Relaxed surfaces of TaWPSi3 (Amm2)

Miller indices refer to the conventional cell with roughly a = 4.5 Å, b = 4.5 Å, c = 7.9 Å. A slab's termination, or an adsorbate's site, needn't be the most stable one. Unless it was free, the lattice is the bulk crystal's, which may come from another functional.

A (111) slab (5 P, 15 Si, 5 Ta and 5 W atoms), relaxed in r2SCAN with the first 10 atoms held:
30
Lattice="4.566 0 0 -2.2716 6.0545 0 0 0 28.9121" pbc="T T F"
P 4.538 0.008 12.475
Si 1.169 3.016 12.453
Si -1.086 3.871 13.441
Si 2.279 0.864 13.465
W 1.195 4.737 14.442
Ta 0.027 1.718 14.452
Si -1.102 5.608 15.449
P 2.267 2.599 15.471
Si 3.48 0.408 16.437
Si 0.007 3.456 16.461
Si 0.054 1.599 7.51
Si 1.224 4.821 7.535
Ta 2.356 2.601 8.497
W -1.067 5.58 8.616
P 0.034 3.452 9.322
Si 3.461 0.435 9.418
Si 1.189 1.3 10.438
Si 2.295 4.305 10.468
W 3.458 2.135 11.485
Ta 0.042 5.183 11.481
W 1.2 1.275 17.42
Ta 2.312 4.298 17.417
Si 3.463 2.13 18.446
P -0.007 5.197 18.484
Si 1.18 2.989 19.496
Si 4.553 0.017 19.568
W -1.105 3.879 20.299
Ta 2.301 0.855 20.415
Si 1.168 4.686 21.346
P -0.054 1.78 21.351

A (100) slab (3 P, 9 Si, 3 Ta and 3 W atoms), relaxed in r2SCAN with the first 6 atoms held:
18
Lattice="4.566 0 0 2.2716 3.9609 0 0 0 26.3478" pbc="T T F"
P 2.322 1.345 12.029
Si 4.582 2.654 12.029
Ta 6.834 3.959 12.029
Si 1.109 0.642 14.319
W 3.394 1.966 14.319
Si 5.691 3.297 14.319
P 2.503 1.45 7.372
Si 4.589 2.658 7.426
Ta 0.033 0.019 7.521
Si 1.125 0.652 9.69
Si 5.679 3.29 9.694
W 3.385 1.961 9.8
Ta 0.002 0.001 16.601
P 2.323 1.346 16.628
Si 4.593 2.66 16.639
W 3.393 1.966 18.709
Si 1.059 0.613 19.034
Si 5.704 3.304 18.985

A (010) slab (5 P, 15 Si, 5 Ta and 5 W atoms), relaxed in r2SCAN:
30
Lattice="4.5791 0 0 0 7.902 0 0 0 24.0549" pbc="T T F"
Si 0 2.634 7.309
Si 2.29 1.338 7.445
P 0 5.104 7.352
Si 2.29 6.682 7.413
Ta 0 0.002 7.531
W 2.29 3.965 7.607
P 0 1.269 9.694
Si 2.29 2.656 9.707
Si 2.29 5.299 9.717
Si 0 6.56 9.683
W 2.29 0.038 9.789
Ta 0 3.966 9.762
Ta 0 0.001 12.027
Si 2.29 1.332 12.027
Si 0 2.598 12.027
W 2.29 3.979 12.027
P 0 5.228 12.027
Si 2.29 6.608 12.027
W 2.29 0.038 14.266
Si 2.29 2.656 14.348
Ta 0 3.966 14.293
Si 2.29 5.299 14.337
P 0 1.269 14.36
Si 0 6.56 14.372
W 2.29 3.965 16.448
Ta 0 0.002 16.524
Si 2.29 1.338 16.61
Si 2.29 6.682 16.642
Si 0 2.634 16.746
P 0 5.104 16.703

A (001) slab (4 P, 12 Si, 4 Ta and 4 W atoms), relaxed in r2SCAN with the first 8 atoms held:
24
Lattice="4.5791 0 0 0 4.5774 0 0 0 29.422" pbc="T T F"
W 2.29 0 12.697
Ta 0 2.289 12.721
Si 2.29 2.289 14.007
Si 0 0 14.07
Si 2.29 0 15.352
P 0 2.289 15.409
W 2.29 2.289 16.648
Ta 0 0 16.672
Si 2.29 0 7.478
P 0 2.289 7.49
Ta 0 0 8.587
W 2.29 2.289 8.899
Si 2.29 0 10.051
Si 0 2.289 10.08
Si 2.29 2.289 11.381
P 0 0 11.463
Si 2.29 0 17.969
Si 0 2.289 18.046
Si 2.29 2.289 19.294
P 0 0 19.401
W 2.29 0 20.466
Ta 0 2.289 20.718
Si 2.29 2.289 21.841
Si 0 0 22.007
